Relaxed structures from a DFT study of Au on Ni's site in Ni (Fm-3m)

They can include metastable forms and reference structures, such as a clean host or a free molecule. Learned potentials proposed many of the starting structures, and made any amorphous part.

A periodic cell (AuNi107, net moment 69.9 μB), relaxed in RPBE:
108
Lattice="0 -10.6589 0 -10.6589 0 0 0 0 -10.6589" pbc="T T T"
Ni -7.102 -8.882 -8.882
Ni -3.557 -8.882 -8.882
Au 0 -8.882 -8.882
Ni -8.829 -7.052 -8.882
Ni -5.329 -7.104 -8.882
Ni -1.83 -7.052 -8.882
Ni -7.093 -5.316 -8.882
Ni -3.566 -5.316 -8.882
Ni 0 -5.325 -8.882
Ni -8.88 -3.553 -8.882
Ni -5.329 -3.553 -8.882
Ni -1.778 -3.553 -8.882
Ni -7.093 -1.79 -8.882
Ni -3.566 -1.79 -8.882
Ni 0 -1.781 -8.882
Ni -8.829 -0.054 -8.882
Ni -1.83 -0.054 -8.882
Ni -5.329 -0.002 -8.882
Ni -8.829 -8.882 -7.052
Ni -5.329 -8.882 -7.104
Ni -1.83 -8.882 -7.052
Ni -7.094 -7.098 -7.098
Ni -3.565 -7.098 -7.098
Ni 0 -7.052 -7.052
Ni -8.874 -5.318 -7.098
Ni -5.329 -5.325 -7.102
Ni -1.784 -5.318 -7.098
Ni -7.102 -3.553 -7.102
Ni -3.557 -3.553 -7.102
Ni 0 -3.553 -7.104
Ni -8.874 -1.788 -7.098
Ni -5.329 -1.781 -7.102
Ni -1.784 -1.788 -7.098
Ni 0 -0.054 -7.052
Ni -7.094 -0.008 -7.098
Ni -3.565 -0.008 -7.098
Ni -7.093 -8.882 -5.316
Ni -3.566 -8.882 -5.316
Ni 0 -8.882 -5.325
Ni -8.874 -7.098 -5.318
Ni -5.329 -7.102 -5.325
Ni -1.784 -7.098 -5.318
Ni -7.102 -5.326 -5.326
Ni -3.557 -5.326 -5.326
Ni 0 -5.316 -5.316
Ni -8.878 -3.553 -5.325
Ni -5.329 -3.553 -5.327
Ni -1.78 -3.553 -5.325
Ni -7.102 -1.78 -5.326
Ni -3.557 -1.78 -5.326
Ni 0 -1.79 -5.316
Ni -8.874 -0.008 -5.318
Ni -5.329 -0.004 -5.325
Ni -1.784 -0.008 -5.318
Ni -8.88 -8.882 -3.553
Ni -5.329 -8.882 -3.553
Ni -1.778 -8.882 -3.553
Ni -7.102 -7.102 -3.553
Ni -3.557 -7.102 -3.553
Ni 0 -7.104 -3.553
Ni -8.878 -5.325 -3.553
Ni -5.329 -5.327 -3.553
Ni -1.78 -5.325 -3.553
Ni -7.103 -3.553 -3.553
Ni -3.556 -3.553 -3.553
Ni 0 -3.553 -3.553
Ni -8.878 -1.781 -3.553
Ni -5.329 -1.779 -3.553
Ni -1.78 -1.781 -3.553
Ni -7.102 -0.004 -3.553
Ni -3.557 -0.004 -3.553
Ni 0 -0.002 -3.553
Ni -7.093 -8.882 -1.79
Ni -3.566 -8.882 -1.79
Ni 0 -8.882 -1.781
Ni -8.874 -7.098 -1.788
Ni -5.329 -7.102 -1.781
Ni -1.784 -7.098 -1.788
Ni -7.102 -5.326 -1.78
Ni -3.557 -5.326 -1.78
Ni 0 -5.316 -1.79
Ni -8.878 -3.553 -1.781
Ni -5.329 -3.553 -1.779
Ni -1.78 -3.553 -1.781
Ni -7.102 -1.78 -1.78
Ni -3.557 -1.78 -1.78
Ni 0 -1.79 -1.79
Ni -8.874 -0.008 -1.788
Ni -5.329 -0.004 -1.781
Ni -1.784 -0.008 -1.788
Ni -8.829 -8.882 -0.054
Ni -1.83 -8.882 -0.054
Ni 0 -7.052 -0.054
Ni 0 -0.054 -0.054
Ni -5.329 -8.882 -0.002
Ni -7.094 -7.098 -0.008
Ni -3.565 -7.098 -0.008
Ni -8.874 -5.318 -0.008
Ni -5.329 -5.325 -0.004
Ni -1.784 -5.318 -0.008
Ni -7.102 -3.553 -0.004
Ni -3.557 -3.553 -0.004
Ni 0 -3.553 -0.002
Ni -8.874 -1.788 -0.008
Ni -5.329 -1.781 -0.004
Ni -1.784 -1.788 -0.008
Ni -7.094 -0.008 -0.008
Ni -3.565 -0.008 -0.008

A periodic cell (AuNi107, net moment 66.4 μB), relaxed in PBEsol:
108
Lattice="0 -10.388 0 -10.388 0 0 0 0 -10.388" pbc="T T T"
Ni -6.921 -8.657 -8.657
Ni -3.467 -8.657 -8.657
Au 0 -8.657 -8.657
Ni -8.604 -6.873 -8.657
Ni -5.194 -6.923 -8.657
Ni -1.784 -6.873 -8.657
Ni -6.912 -5.181 -8.657
Ni -3.476 -5.181 -8.657
Ni 0 -5.19 -8.657
Ni -8.655 -3.463 -8.657
Ni -5.194 -3.463 -8.657
Ni -1.733 -3.463 -8.657
Ni -6.912 -1.744 -8.657
Ni -3.476 -1.744 -8.657
Ni 0 -1.735 -8.657
Ni -8.604 -0.052 -8.657
Ni -1.784 -0.052 -8.657
Ni -5.194 -0.002 -8.657
Ni -8.604 -8.657 -6.873
Ni -5.194 -8.657 -6.923
Ni -1.784 -8.657 -6.873
Ni -6.914 -6.917 -6.917
Ni -3.474 -6.917 -6.917
Ni 0 -6.873 -6.873
Ni -8.649 -5.182 -6.917
Ni -5.194 -5.19 -6.921
Ni -1.739 -5.182 -6.917
Ni -6.921 -3.463 -6.921
Ni -3.467 -3.463 -6.921
Ni 0 -3.463 -6.923
Ni -8.649 -1.743 -6.917
Ni -5.194 -1.736 -6.921
Ni -1.739 -1.743 -6.917
Ni 0 -0.052 -6.873
Ni -6.914 -0.008 -6.917
Ni -3.474 -0.008 -6.917
Ni -6.912 -8.657 -5.181
Ni -3.476 -8.657 -5.181
Ni 0 -8.657 -5.19
Ni -8.649 -6.917 -5.182
Ni -5.194 -6.921 -5.19
Ni -1.739 -6.917 -5.182
Ni -6.921 -5.19 -5.19
Ni -3.467 -5.19 -5.19
Ni 0 -5.181 -5.181
Ni -8.653 -3.463 -5.19
Ni -5.194 -3.463 -5.191
Ni -1.735 -3.463 -5.19
Ni -6.921 -1.735 -5.19
Ni -3.467 -1.735 -5.19
Ni 0 -1.744 -5.181
Ni -8.649 -0.008 -5.182
Ni -5.194 -0.004 -5.19
Ni -1.739 -0.008 -5.182
Ni -8.655 -8.657 -3.463
Ni -5.194 -8.657 -3.463
Ni -1.733 -8.657 -3.463
Ni -6.921 -6.921 -3.463
Ni -3.467 -6.921 -3.463
Ni 0 -6.923 -3.463
Ni -8.653 -5.19 -3.463
Ni -5.194 -5.191 -3.463
Ni -1.735 -5.19 -3.463
Ni -6.923 -3.463 -3.463
Ni -3.465 -3.463 -3.463
Ni 0 -3.463 -3.463
Ni -8.653 -1.736 -3.463
Ni -5.194 -1.734 -3.463
Ni -1.735 -1.736 -3.463
Ni -6.921 -0.004 -3.463
Ni -3.467 -0.004 -3.463
Ni 0 -0.002 -3.463
Ni -6.912 -8.657 -1.744
Ni -3.476 -8.657 -1.744
Ni 0 -8.657 -1.735
Ni -8.649 -6.917 -1.743
Ni -5.194 -6.921 -1.736
Ni -1.739 -6.917 -1.743
Ni -6.921 -5.19 -1.735
Ni -3.467 -5.19 -1.735
Ni 0 -5.181 -1.744
Ni -8.653 -3.463 -1.736
Ni -5.194 -3.463 -1.734
Ni -1.735 -3.463 -1.736
Ni -6.921 -1.735 -1.735
Ni -3.467 -1.735 -1.735
Ni 0 -1.744 -1.744
Ni -8.649 -0.008 -1.743
Ni -5.194 -0.004 -1.736
Ni -1.739 -0.008 -1.743
Ni -8.604 -8.657 -0.052
Ni -1.784 -8.657 -0.052
Ni 0 -6.873 -0.052
Ni 0 -0.052 -0.052
Ni -5.194 -8.657 -0.002
Ni -6.914 -6.917 -0.008
Ni -3.474 -6.917 -0.008
Ni -8.649 -5.182 -0.008
Ni -5.194 -5.19 -0.004
Ni -1.739 -5.182 -0.008
Ni -6.921 -3.463 -0.004
Ni -3.467 -3.463 -0.004
Ni 0 -3.463 -0.002
Ni -8.649 -1.743 -0.008
Ni -5.194 -1.736 -0.004
Ni -1.739 -1.743 -0.008
Ni -6.914 -0.008 -0.008
Ni -3.474 -0.008 -0.008
